Relaxed surfaces of HfBSn (P-3m1)

Miller indices refer to the conventional cell with roughly a = 3.2 Å, c = 11.0 Å. A slab's termination, or an adsorbate's site, needn't be the most stable one. Unless it was free, the lattice is the bulk crystal's, which may come from another functional.

A (0001) slab (2 B, 2 Hf and 2 Sn atoms), relaxed in r2SCAN:
6
Lattice="3.2376 0 0 -1.6188 2.8039 0 0 0 23.1278" pbc="T T F"
Sn 1.619 0.935 7.33
Hf 0 0 9.911
B 1.619 0.935 11.577
B 0 1.869 11.55
Hf 0 0 13.217
Sn 0 1.869 15.798

A (11-21) slab (14 B, 14 Hf and 14 Sn atoms), relaxed in r2SCAN:
42
Lattice="5.6078 0 0 2.8039 10.9078 0 0 0 25.8116" pbc="T T F"
Sn 6.65 6.393 7.46
Hf 2.772 8.947 7.95
B 4.666 10.4 8.257
B 6.523 10.436 8.268
Hf 5.601 1.006 8.377
Sn 1.548 3.58 8.456
Sn 3.835 6.247 8.816
Hf 5.608 8.59 9.477
B 3.726 10.203 9.801
B 7.471 10.187 9.803
Hf 2.78 0.94 9.946
Sn 4.458 3.39 9.894
Sn 6.661 5.914 10.585
Hf 2.821 8.311 11.084
B 4.667 9.95 11.341
B 6.54 9.967 11.344
Hf 5.581 0.692 11.597
Sn 1.727 3.108 11.796
Sn 3.823 5.592 12.249
Hf 5.62 8.046 12.641
B 3.748 9.718 12.906
B 7.468 9.695 12.905
Hf 2.791 0.46 13.171
Sn 4.589 2.913 13.562
Sn 6.684 5.397 14.016
Hf 2.831 7.814 14.215
B 4.676 9.446 14.468
B 6.549 9.463 14.471
Hf 5.59 0.195 14.727
Sn 1.75 2.591 15.226
Sn 3.953 5.116 15.917
Hf 5.632 7.565 15.865
B 3.744 9.226 16.008
B 7.489 9.21 16.01
Hf 5.607 10.823 16.335
Sn 4.576 2.258 16.996
Sn 6.864 4.925 17.355
Hf 2.811 7.5 17.435
B 4.692 8.977 17.544
B 6.549 9.014 17.554
Hf 2.836 10.467 17.861
Sn 1.762 2.112 18.351

A (11-23) slab (16 B, 16 Hf and 16 Sn atoms), relaxed in r2SCAN with the first 16 atoms held:
48
Lattice="5.6078 0 0 2.8039 11.8298 0 0 0 26.6921" pbc="T T F"
Sn 1.869 1.047 11.324
Hf 5.608 10.017 11.812
Hf 2.804 6.333 11.928
Sn 3.739 3.472 12.416
B 4.673 7.832 12.603
B 6.542 7.853 12.613
Sn 4.673 0.383 12.8
Hf 2.804 9.352 13.288
Hf 5.608 5.668 13.404
Sn 0.935 2.808 13.892
B 1.869 7.168 14.08
B 3.739 7.188 14.089
Sn 4.673 11.548 14.276
Hf 5.608 8.687 14.764
Hf 2.804 5.004 14.881
Sn 3.739 2.143 15.368
Hf 5.606 8.49 7.632
Sn 6.482 5.609 7.717
Sn 1.68 2.431 8.28
B 3.707 9.777 8.3
B 7.458 9.784 8.311
Hf 5.575 11.251 8.826
Hf 2.767 7.69 9.025
Sn 3.751 4.872 9.127
Sn 4.552 1.819 9.582
B 4.656 9.158 9.73
B 6.519 9.177 9.739
Hf 2.778 10.716 10.302
Hf 5.59 7.006 10.461
Sn 0.994 4.176 10.737
B 3.728 8.523 11.161
B 7.468 8.5 11.154
B 4.684 6.497 15.531
B 6.552 6.521 15.538
Sn 7.418 10.845 15.955
Hf 2.822 8.014 16.232
Hf 5.634 4.304 16.39
B 1.892 5.843 16.953
B 3.755 5.862 16.962
Sn 1.056 1.371 17.11
Sn 4.661 10.148 17.565
Hf 5.645 7.33 17.667
Hf 2.837 3.769 17.866
Sn 3.928 0.76 18.413
B 4.705 5.243 18.392
B 6.561 5.236 18.381
Sn 7.538 9.411 18.975
Hf 2.806 6.53 19.06

A (11-22) slab (14 B, 14 Hf and 14 Sn atoms), relaxed in r2SCAN with the first 18 atoms held:
42
Lattice="5.6078 0 0 0 11.2624 0 0 0 26.6395" pbc="T T F"
Hf 2.804 7.35 11.293
Sn 1.869 2.031 11.387
B 0.935 8.946 11.772
B 4.673 8.925 11.766
Sn 3.739 4.578 12.151
Hf 2.804 10.521 12.245
Hf 0 6.885 12.844
Sn 4.673 1.566 12.938
B 1.869 8.46 13.317
B 3.739 8.481 13.323
Sn 0.935 4.112 13.702
Hf 0 10.056 13.796
Hf 2.804 6.419 14.394
Sn 1.869 1.1 14.488
B 0.935 8.015 14.873
B 4.673 7.994 14.867
Sn 3.739 3.647 15.252
Hf 2.804 9.59 15.346
Sn 0.986 5.964 7.536
Hf 2.761 8.478 8.27
Sn 3.743 5.567 8.776
B 0.918 9.901 8.82
B 4.67 9.872 8.8
Hf 2.816 0.084 9.17
Hf 5.591 7.879 9.718
Sn 4.558 2.624 9.824
B 1.862 9.396 10.287
B 3.726 9.408 10.288
Sn 0.972 5.032 10.428
Hf 5.593 11.012 10.697
Hf 0.015 5.929 15.942
Sn 4.635 0.646 16.211
B 1.881 7.533 16.352
B 3.746 7.545 16.353
Sn 1.05 3.054 16.815
Hf 0.016 9.061 16.922
Hf 2.792 5.594 17.47
B 4.689 7.04 17.819
B 0.937 7.068 17.839
Sn 1.865 0.111 17.863
Hf 2.847 8.462 18.37
Sn 4.622 10.976 19.104

A (22-43) slab (28 B, 28 Hf and 28 Sn atoms), relaxed in r2SCAN with the first 34 atoms held:
84
Lattice="5.6078 0 0 2.8039 22.1139 0 0 0 27.0504" pbc="T T F"
Sn 3.739 16.372 11.448
B 4.673 9.446 11.549
B 6.542 9.468 11.554
Sn 1.869 2.543 11.654
Hf 2.804 11.072 11.915
Hf 5.608 18.721 11.977
Sn 3.739 5.137 12.238
B 3.739 20.347 12.343
B 7.477 20.325 12.338
Sn 4.673 13.422 12.444
Hf 5.608 21.951 12.704
Hf 5.608 7.486 12.767
Sn 6.542 16.016 13.028
B 1.869 9.091 13.128
B 3.739 9.112 13.133
Sn 4.673 2.187 13.233
Hf 5.608 10.717 13.494
Hf 2.804 18.366 13.556
Sn 0.935 4.781 13.817
B 4.673 19.97 13.918
B 6.542 19.992 13.922
Sn 1.869 13.066 14.023
Hf 2.804 7.131 14.346
Hf 2.804 21.596 14.284
Sn 3.739 15.661 14.607
B 4.673 8.735 14.707
B 6.542 8.757 14.712
Sn 1.869 1.832 14.813
Hf 2.804 10.361 15.073
Hf 5.608 18.01 15.136
Sn 3.739 4.426 15.397
B 3.739 19.636 15.502
B 7.477 19.614 15.497
Sn 4.673 12.711 15.602
Sn 0.977 6.162 7.541
Hf 2.752 8.718 8.1
Sn 3.866 17.06 8.299
B 4.663 10.147 8.517
B 6.515 10.181 8.538
Sn 3.738 5.871 8.815
Hf 2.798 11.643 8.756
Hf 5.585 19.602 8.892
Sn 4.384 14.196 9.14
B 7.479 21.03 9.311
B 3.734 21.064 9.321
Hf 2.823 0.427 9.571
Hf 5.588 8.24 9.592
Sn 6.631 16.831 9.616
B 1.856 9.803 10.039
B 3.721 9.814 10.037
Sn 4.554 3.009 10.053
Hf 5.584 11.462 10.315
Hf 2.811 19.124 10.386
Sn 0.978 5.461 10.491
Sn 7.298 13.902 10.5
B 4.677 20.685 10.83
B 6.539 20.698 10.83
Hf 5.597 0.208 11.113
Hf 2.803 7.843 11.2
Hf 5.619 6.76 15.937
Hf 5.609 21.239 15.851
B 1.872 8.385 16.22
B 3.734 8.398 16.22
Sn 4.63 1.507 16.559
Sn 6.721 15.181 16.55
Hf 5.601 9.959 16.665
Hf 2.827 17.621 16.735
Sn 1.054 3.96 16.997
B 4.691 19.268 17.013
B 6.555 19.28 17.011
Sn 1.781 12.251 17.434
Hf 2.785 6.542 17.479
Hf 2.824 20.842 17.458
B 4.678 8.019 17.729
B 6.54 8.052 17.74
Sn 4.027 14.887 17.91
Sn 1.87 1.098 18.236
Hf 2.827 9.481 18.159
Hf 5.614 17.439 18.294
B 3.748 18.935 18.534
B 7.505 18.901 18.513
Sn 4.546 12.022 18.751
Hf 5.659 20.365 18.951
Sn 4.631 0.807 19.509

A (22-43) slab (28 B, 28 Hf and 28 Sn atoms), relaxed in r2SCAN with the first 34 atoms held:
84
Lattice="5.6078 0 0 2.8039 22.1139 0 0 0 25.9926" pbc="T T F"
Sn 6.542 16.727 10.919
B 1.869 9.802 11.02
B 3.739 9.824 11.025
Sn 4.673 2.898 11.125
Hf 5.608 11.428 11.386
Hf 2.804 19.077 11.448
Sn 0.935 5.492 11.709
B 4.673 20.681 11.809
B 6.542 20.703 11.814
Sn 1.869 13.777 11.915
Hf 5.608 0.193 12.175
Hf 2.804 7.842 12.238
Sn 3.739 16.372 12.499
B 4.673 9.446 12.599
B 6.542 9.468 12.604
Sn 1.869 2.543 12.704
Hf 2.804 11.072 12.965
Hf 5.608 18.721 13.028
Sn 3.739 5.137 13.288
B 3.739 20.347 13.394
B 7.477 20.325 13.389
Sn 4.673 13.422 13.494
Hf 5.608 7.486 13.817
Hf 5.608 21.951 13.755
Sn 6.542 16.016 14.078
B 1.869 9.091 14.178
B 3.739 9.112 14.183
Sn 4.673 2.187 14.284
Hf 5.608 10.717 14.544
Hf 2.804 18.366 14.607
Sn 0.935 4.781 14.868
B 4.673 19.97 14.968
B 6.542 19.992 14.973
Sn 1.869 13.066 15.073
Hf 5.589 9.126 7.57
Sn 6.668 17.399 7.764
Sn 5.034 3.724 7.899
B 1.859 10.494 7.994
B 3.696 10.507 7.995
Sn 0.834 6.382 8.157
Hf 5.596 12.003 8.235
Hf 2.775 19.949 8.358
Sn 7.19 14.544 8.595
B 4.667 21.376 8.774
B 6.534 21.4 8.786
Hf 5.599 0.813 8.983
Hf 2.774 8.574 9.093
Sn 3.815 17.186 9.08
Sn 1.979 3.214 9.425
B 4.659 10.16 9.515
B 6.523 10.167 9.516
Sn 3.598 5.827 9.727
Hf 2.779 11.812 9.773
Hf 5.608 19.471 9.855
Sn 4.49 14.257 9.97
B 7.478 21.04 10.293
B 3.728 21.064 10.293
Hf 2.792 0.551 10.571
Hf 5.593 8.185 10.652
Hf 2.818 21.609 15.341
Hf 2.815 7.128 15.422
B 4.684 8.729 15.7
B 6.542 8.753 15.7
Sn 3.921 15.536 16.023
Hf 2.804 10.322 16.138
Hf 5.632 17.982 16.219
Sn 2.009 1.852 16.266
B 3.753 19.633 16.478
B 7.497 19.627 16.477
Sn 3.628 4.465 16.568
Sn 4.597 12.607 16.913
Hf 5.638 21.219 16.9
Hf 5.617 6.866 17.01
B 1.877 8.393 17.207
B 3.745 8.418 17.219
Sn 6.829 15.25 17.397
Hf 5.636 9.845 17.635
Sn 4.774 1.297 17.835
Hf 2.815 17.791 17.758
B 4.715 19.286 17.998
B 6.552 19.299 17.999
Sn 0.574 3.956 18.093
Sn 1.744 12.394 18.228
Hf 2.823 20.667 18.423

A (01-11) slab (10 B, 10 Hf and 10 Sn atoms), relaxed in r2SCAN with the first 10 atoms held:
30
Lattice="3.2376 0 0 -1.6188 11.1455 0 0 0 27.6696" pbc="T T F"
Hf 1.619 10.954 11.538
B 1.619 1.635 12.028
B 0 1.892 12.927
Hf 1.619 3.718 13.418
Sn 0 6.284 13.717
Sn 1.619 9.093 13.953
Hf 1.619 0.514 14.251
B 0 2.34 14.742
B 1.619 2.597 15.641
Hf 0 4.424 16.132
B 0 0.546 7.741
Hf 1.619 2.165 8.014
Sn 0 4.749 7.951
Sn 1.619 7.596 8.362
Hf 0 10.316 8.701
B 0 0.94 9.423
B 1.619 1.189 10.269
Hf 0 3.017 10.707
Sn 1.619 5.568 10.772
Sn 0 8.362 11.109
Sn 1.619 7.015 16.561
Sn 0 9.81 16.898
Hf 0 1.216 16.963
B 1.619 3.044 17.401
B 0 3.292 18.247
Hf 1.619 5.062 18.968
Sn 0 7.782 19.308
Hf 1.619 2.067 19.655
Sn 1.619 10.629 19.719
B 0 3.686 19.929

A (22-41) slab (28 B, 28 Hf and 28 Sn atoms), relaxed in r2SCAN with the first 34 atoms held:
84
Lattice="5.6078 0 0 2.8039 21.6347 0 0 0 26.101" pbc="T T F"
Hf 2.804 8.742 10.909
B 4.673 10.382 11.032
B 6.542 10.404 11.033
Hf 2.804 12.044 11.157
Sn 4.673 14.446 11.337
Sn 6.542 17.098 11.536
Hf 2.804 19.499 11.716
B 4.673 21.139 11.839
B 6.542 21.161 11.841
Hf 5.608 1.166 11.964
Sn 1.869 3.568 12.144
Sn 3.739 6.22 12.343
Hf 5.608 8.621 12.523
B 1.869 10.261 12.646
B 3.739 10.283 12.648
Hf 5.608 11.923 12.771
Sn 1.869 14.325 12.951
Sn 3.739 16.977 13.15
Hf 5.608 19.378 13.33
B 3.739 21.04 13.455
B 7.477 21.018 13.453
Hf 2.804 1.045 13.578
Sn 4.673 3.447 13.758
Sn 0.935 6.099 13.957
Hf 2.804 8.5 14.137
B 4.673 10.14 14.26
B 6.542 10.162 14.262
Hf 2.804 11.802 14.385
Sn 4.673 14.204 14.565
Sn 6.542 16.855 14.764
Hf 2.804 19.257 14.944
B 4.673 20.897 15.068
B 6.542 20.919 15.069
Hf 5.608 0.924 15.192
Sn 1.057 6.551 7.423
Hf 2.784 9.13 7.728
B 4.683 10.606 7.928
B 6.539 10.639 7.938
Hf 2.821 12.125 7.934
Sn 4.542 14.695 8.072
Sn 6.67 17.341 8.275
Hf 2.78 19.903 8.521
Sn 1.574 3.842 8.723
B 4.665 21.373 8.738
B 6.522 21.404 8.739
Hf 5.602 1.257 8.751
Sn 3.837 6.507 8.813
Hf 5.613 8.886 9.282
Sn 7.361 14.558 9.359
B 1.873 10.502 9.482
B 3.736 10.521 9.481
Hf 5.604 12.154 9.52
Sn 3.856 17.283 9.565
Hf 5.61 19.643 10.083
Sn 4.493 3.748 10.15
Hf 2.782 1.304 10.314
B 3.729 21.276 10.289
B 7.472 21.268 10.291
Sn 1.027 6.306 10.577
Sn 1.777 3.36 15.524
Hf 5.629 8.363 15.787
B 1.879 10.025 15.812
B 3.744 10.033 15.81
Sn 3.919 5.918 15.951
Hf 5.605 11.658 16.018
Sn 7.359 14.018 16.536
Hf 5.612 19.147 16.581
B 3.734 20.8 16.619
B 7.48 20.78 16.621
Sn 3.855 16.743 16.742
Hf 2.799 0.781 16.819
Sn 4.575 3.159 17.288
Sn 1.23 5.825 17.378
Hf 2.81 8.409 17.35
B 4.693 9.898 17.362
B 6.55 9.929 17.363
Hf 2.827 11.398 17.58
Sn 4.545 13.96 17.826
Sn 6.673 16.606 18.029
Hf 2.787 19.176 18.167
B 4.676 20.662 18.163
B 6.532 20.695 18.173
Hf 5.628 0.536 18.373
Sn 1.747 3.115 18.678

A (11-20) slab (14 B, 14 Hf and 14 Sn atoms), relaxed in r2SCAN:
42
Lattice="5.6078 0 0 0 10.787 0 0 0 24.7129" pbc="T T F"
Sn 4.571 4.066 7.433
Sn 1.037 6.721 7.433
Hf 2.818 1.494 7.545
Hf 2.79 9.293 7.545
B 0.929 0.015 7.659
B 4.679 10.772 7.659
Sn 1.764 4.022 8.771
Sn 3.844 6.765 8.771
Hf 5.602 1.641 9.127
Hf 0.006 9.146 9.127
B 3.736 0.008 9.214
B 1.872 10.779 9.214
Sn 4.584 4.126 10.643
Sn 1.024 6.661 10.643
B 0.941 0.012 10.772
Hf 2.791 1.678 10.767
Hf 2.816 9.109 10.767
B 4.667 10.775 10.772
B 3.743 0.005 12.356
Hf 5.588 1.676 12.356
Sn 1.779 4.128 12.356
Sn 3.829 6.659 12.356
Hf 0.019 9.111 12.356
B 1.864 10.782 12.356
B 0.941 0.012 13.941
Hf 2.791 1.678 13.946
Hf 2.816 9.109 13.946
B 4.667 10.775 13.941
Sn 4.584 4.126 14.07
Sn 1.024 6.661 14.07
B 3.736 0.008 15.498
B 1.872 10.779 15.498
Hf 5.602 1.641 15.586
Hf 0.006 9.146 15.586
Sn 1.764 4.022 15.942
Sn 3.844 6.765 15.942
B 0.929 0.015 17.054
B 4.679 10.772 17.054
Hf 2.818 1.494 17.168
Hf 2.79 9.293 17.168
Sn 4.571 4.066 17.28
Sn 1.037 6.721 17.28

A (21-30) slab (22 B, 22 Hf and 22 Sn atoms), relaxed in r2SCAN with the first 22 atoms held:
66
Lattice="8.566 0 0 0 10.787 0 0 0 26.3042" pbc="T T F"
Sn 3.671 4.064 11.386
B 3.671 10.776 11.386
B 5.507 0.011 11.739
Sn 5.507 6.723 11.739
Hf 7.342 1.656 12.092
Hf 7.342 9.131 12.092
Sn 0.612 4.064 12.446
B 0.612 10.776 12.446
B 2.447 0.011 12.799
Sn 2.447 6.723 12.799
Hf 4.283 1.656 13.152
Hf 4.283 9.131 13.152
Sn 6.119 4.064 13.505
B 6.119 10.776 13.505
B 7.954 0.011 13.859
Sn 7.954 6.723 13.859
Hf 1.224 1.656 14.212
Hf 1.224 9.131 14.212
Sn 3.059 4.064 14.565
B 3.059 10.776 14.565
B 4.895 0.011 14.918
Sn 4.895 6.723 14.918
Sn 0.679 6.768 7.528
B 0.745 10.753 7.702
Hf 2.455 1.489 7.888
Hf 2.46 9.276 7.887
Sn 0.773 3.934 7.992
Sn 3.878 4.067 8.418
B 4.27 10.772 8.371
Sn 6.133 6.688 8.512
B 6.04 0.003 8.717
Hf 7.943 1.488 8.831
Hf 7.929 9.232 8.844
Sn 3.142 6.772 9.289
B 1.262 10.769 9.375
B 3.061 0.009 9.713
Hf 4.909 1.652 9.983
Sn 6.912 4.049 9.977
Hf 4.899 9.119 9.971
B 6.717 10.758 10.378
Sn 0.083 6.71 10.564
B 8.556 0.004 10.699
Hf 1.814 1.675 11.042
Hf 1.833 9.12 11.069
Hf 6.733 1.667 15.235
Hf 6.752 9.112 15.263
B 0.01 10.783 15.606
Sn 8.483 4.077 15.74
B 1.849 0.029 15.926
Hf 3.667 1.668 16.333
Sn 1.654 6.738 16.328
Hf 3.657 9.135 16.321
B 5.505 10.778 16.591
B 7.304 0.018 16.929
Sn 5.424 4.015 17.016
Hf 0.637 1.555 17.46
Hf 0.623 9.299 17.474
B 2.526 10.784 17.587
Sn 2.433 4.099 17.793
B 4.296 0.015 17.933
Sn 4.688 6.72 17.886
Sn 7.793 6.853 18.313
Hf 6.106 1.511 18.417
Hf 6.111 9.298 18.416
B 7.821 0.034 18.602
Sn 7.887 4.019 18.776
